Relaxed surfaces of Fe6AlGe (R-3m)

Miller indices refer to the conventional cell with roughly a = 4.1 Å, c = 19.9 Å. A slab's termination, or an adsorbate's site, needn't be the most stable one. Unless it was free, the lattice is the bulk crystal's, which may come from another functional.

A (0001) slab with CO2H added as an adsorbate (8 Al, 1 C, 48 Fe, 8 Ge, 1 H and 2 O atoms, net moment 121.9 μB), relaxed in r2SCAN with the first 34 atoms held:
68
Lattice="4.0886 7.0817 0 -4.0886 7.0817 0 0 0 27.4077" pbc="T T F"
Ge 0 0.006 5.983
Ge 0 7.087 5.983
Fe -2.044 8.412 6.574
Fe 2.044 8.412 6.574
Fe 0 4.594 6.683
Fe 0 11.676 6.683
Fe -2.044 6.016 7.482
Fe 2.044 6.016 7.482
Fe 0 2.235 7.608
Fe 0 9.317 7.608
Fe -2.044 3.579 7.976
Fe 2.044 3.579 7.976
Fe 0 7.027 8.405
Fe 0 14.109 8.405
Al -2.044 8.307 9.118
Al 2.044 8.307 9.118
Al 0 4.646 9.186
Al 0 11.728 9.186
Fe 0 2.323 10.032
Fe -2.044 5.907 9.955
Fe 2.044 5.907 9.955
Fe 0 9.404 10.032
Fe -2.044 3.541 10.744
Fe 2.044 3.541 10.744
Fe 0 7.064 10.818
Fe 0 14.145 10.818
Fe -2.044 8.277 11.609
Fe 2.044 8.277 11.609
Fe 0 4.697 11.68
Fe 0 11.779 11.68
Ge -2.044 5.932 12.412
Ge 2.044 5.932 12.412
Ge 0 2.33 12.496
Ge 0 9.412 12.496
Fe -2.046 3.559 13.246
Fe 2.042 3.558 13.241
Fe -0.001 7.061 13.298
Fe -0.001 14.142 13.284
Fe -2.049 8.268 14.086
Fe 2.044 8.271 14.085
Fe -0.006 4.713 14.17
Fe -0.004 11.795 14.16
Fe -0.007 2.351 14.948
Fe -2.052 5.92 14.876
Fe 2.039 5.921 14.867
Fe -0.003 9.432 14.978
Al -2.041 3.606 15.77
Al 2.026 3.601 15.757
Al -0.008 7.022 15.799
Al -0.007 14.116 15.762
Fe -2.043 8.298 16.494
Fe 2.026 8.301 16.493
Fe -0.012 11.757 16.891
Fe -0.005 4.682 16.982
Fe -2.099 6.026 17.268
Fe 2.077 6.02 17.253
Fe -0.009 2.216 17.373
Fe -0.013 9.343 17.463
Fe -1.997 3.661 18.313
Fe 1.981 3.673 18.284
Fe -0.008 6.77 18.342
Fe -0.017 14.057 18.318
Ge -1.996 8.221 18.899
Ge 1.965 8.198 18.893
C -0.188 5.115 19.417
O -1.227 4.557 19.885
O 1.008 4.534 19.971
H 0.71 3.867 20.617

A (0001) slab with CO2H added as an adsorbate (8 Al, 1 C, 48 Fe, 8 Ge, 1 H and 2 O atoms, net moment 122.2 μB), relaxed in r2SCAN with the first 34 atoms held:
68
Lattice="4.0886 7.0817 0 -4.0886 7.0817 0 0 0 27.4077" pbc="T T F"
Ge 0 0.006 5.983
Ge 0 7.087 5.983
Fe -2.044 8.412 6.574
Fe 2.044 8.412 6.574
Fe 0 4.594 6.683
Fe 0 11.676 6.683
Fe -2.044 6.016 7.482
Fe 2.044 6.016 7.482
Fe 0 2.235 7.608
Fe 0 9.317 7.608
Fe -2.044 3.579 7.976
Fe 2.044 3.579 7.976
Fe 0 7.027 8.405
Fe 0 14.109 8.405
Al -2.044 8.307 9.118
Al 2.044 8.307 9.118
Al 0 4.646 9.186
Al 0 11.728 9.186
Fe 0 2.323 10.032
Fe -2.044 5.907 9.955
Fe 2.044 5.907 9.955
Fe 0 9.404 10.032
Fe -2.044 3.541 10.744
Fe 2.044 3.541 10.744
Fe 0 7.064 10.818
Fe 0 14.145 10.818
Fe -2.044 8.277 11.609
Fe 2.044 8.277 11.609
Fe 0 4.697 11.68
Fe 0 11.779 11.68
Ge -2.044 5.932 12.412
Ge 2.044 5.932 12.412
Ge 0 2.33 12.496
Ge 0 9.412 12.496
Fe -2.044 3.56 13.217
Fe 2.044 3.562 13.253
Fe 0 7.063 13.29
Fe 0.003 14.145 13.299
Fe -2.041 8.276 14.094
Fe 2.046 8.272 14.084
Fe -0.001 4.718 14.163
Fe 0.001 11.798 14.161
Fe -2.048 5.93 14.87
Fe 2.049 5.924 14.881
Fe 0.01 2.35 14.965
Fe -0.007 9.436 14.953
Al -2.042 3.598 15.703
Al 2.033 3.609 15.784
Al 0.001 7.036 15.774
Al 0.004 14.118 15.803
Fe -2.042 8.301 16.513
Fe 2.059 8.309 16.49
Fe -0.026 4.686 16.913
Fe 0.013 11.758 16.883
Fe -2.054 6.015 17.291
Fe 2.011 6.032 17.27
Fe 0.014 2.258 17.447
Fe -0.002 9.325 17.396
Fe -2.033 3.669 18.203
Fe -0.032 6.966 18.321
Fe -1.934 10.803 18.339
Fe -0.039 13.916 18.362
Ge -2.111 8.236 18.908
Ge 2.044 8.271 18.899
O -1.349 11.792 19.929
C -0.551 12.764 19.917
H -3.504 6.682 21.029
O -0.007 13.001 21.116

A (0001) slab with CO2H added as an adsorbate (8 Al, 1 C, 48 Fe, 8 Ge, 1 H and 2 O atoms, net moment 122.6 μB), relaxed in r2SCAN with the first 34 atoms held:
68
Lattice="4.0886 7.0817 0 -4.0886 7.0817 0 0 0 27.4077" pbc="T T F"
Ge 0 0.006 5.983
Ge 0 7.087 5.983
Fe -2.044 8.412 6.574
Fe 2.044 8.412 6.574
Fe 0 4.594 6.683
Fe 0 11.676 6.683
Fe -2.044 6.016 7.482
Fe 2.044 6.016 7.482
Fe 0 2.235 7.608
Fe 0 9.317 7.608
Fe -2.044 3.579 7.976
Fe 2.044 3.579 7.976
Fe 0 7.027 8.405
Fe 0 14.109 8.405
Al -2.044 8.307 9.118
Al 2.044 8.307 9.118
Al 0 4.646 9.186
Al 0 11.728 9.186
Fe 0 2.323 10.032
Fe -2.044 5.907 9.955
Fe 2.044 5.907 9.955
Fe 0 9.404 10.032
Fe -2.044 3.541 10.744
Fe 2.044 3.541 10.744
Fe 0 7.064 10.818
Fe 0 14.145 10.818
Fe -2.044 8.277 11.609
Fe 2.044 8.277 11.609
Fe 0 4.697 11.68
Fe 0 11.779 11.68
Ge -2.044 5.932 12.412
Ge 2.044 5.932 12.412
Ge 0 2.33 12.496
Ge 0 9.412 12.496
Fe -2.042 3.561 13.222
Fe 2.044 3.565 13.253
Fe 0 7.064 13.287
Fe 0.002 14.145 13.31
Fe -2.04 8.279 14.087
Fe 2.045 8.275 14.085
Fe 0 4.72 14.164
Fe 0.004 11.8 14.158
Fe -2.049 5.938 14.87
Fe 2.055 5.931 14.875
Fe -0.004 9.444 14.947
Fe 0.01 2.351 14.973
Al -2.041 3.606 15.711
Al 2.041 3.617 15.78
Al 0.005 7.036 15.771
Al 0.006 14.116 15.831
Fe -2.037 8.311 16.491
Fe 2.055 8.311 16.489
Fe -0.012 4.678 16.925
Fe 0.013 11.765 16.893
Fe -2.04 6.025 17.281
Fe 2.031 6.031 17.267
Fe -0.002 9.344 17.393
Fe 0.014 2.23 17.461
Fe -2.026 3.703 18.213
Fe 2.104 3.727 18.333
Fe -0.004 6.954 18.312
Fe -0.029 13.888 18.433
Ge -2.042 8.226 18.877
Ge 1.989 8.344 18.889
O 2.393 4.337 20.15
O -0.227 13.13 20.253
C -0.93 12.22 20.749
H -0.878 12.106 21.841

A (0001) slab (8 Al, 48 Fe and 8 Ge atoms, net moment 122.6 μB), relaxed in r2SCAN with the first 34 atoms held:
64
Lattice="4.0886 7.0817 0 -4.0886 7.0817 0 0 0 27.4077" pbc="T T F"
Ge 0 0.006 5.983
Ge 0 7.087 5.983
Fe -2.044 8.412 6.574
Fe 2.044 8.412 6.574
Fe 0 4.594 6.683
Fe 0 11.676 6.683
Fe -2.044 6.016 7.482
Fe 2.044 6.016 7.482
Fe 0 2.235 7.608
Fe 0 9.317 7.608
Fe -2.044 3.579 7.976
Fe 2.044 3.579 7.976
Fe 0 7.027 8.405
Fe 0 14.109 8.405
Al -2.044 8.307 9.118
Al 2.044 8.307 9.118
Al 0 4.646 9.186
Al 0 11.728 9.186
Fe 0 2.323 10.032
Fe -2.044 5.907 9.955
Fe 2.044 5.907 9.955
Fe 0 9.404 10.032
Fe -2.044 3.541 10.744
Fe 2.044 3.541 10.744
Fe 0 7.064 10.818
Fe 0 14.145 10.818
Fe -2.044 8.277 11.609
Fe 2.044 8.277 11.609
Fe 0 4.697 11.68
Fe 0 11.779 11.68
Ge -2.044 5.932 12.412
Ge 2.044 5.932 12.412
Ge 0 2.33 12.496
Ge 0 9.412 12.496
Fe -2.043 3.566 13.228
Fe 2.045 3.566 13.229
Fe 0.001 7.068 13.294
Fe 0.001 14.149 13.295
Fe -2.043 8.283 14.089
Fe 2.046 8.282 14.088
Fe 0.002 4.725 14.164
Fe 0.002 11.807 14.164
Fe -2.042 5.943 14.876
Fe 2.047 5.942 14.876
Fe 0.002 2.36 14.954
Fe 0.002 9.441 14.951
Al -2.044 3.62 15.72
Al 2.047 3.62 15.722
Al 0.004 7.043 15.785
Al 0.004 14.123 15.787
Fe -2.041 8.321 16.5
Fe 2.05 8.321 16.5
Fe 0.002 4.689 16.929
Fe 0.002 11.769 16.935
Fe -2.042 6.031 17.297
Fe 2.045 6.03 17.297
Fe 0.006 2.253 17.426
Fe 0.005 9.329 17.421
Fe -2.044 3.672 18.222
Fe 2.058 3.67 18.223
Fe 0.002 6.935 18.331
Fe 0.002 14.016 18.33
Ge -2.043 8.26 18.924
Ge 2.048 8.261 18.923
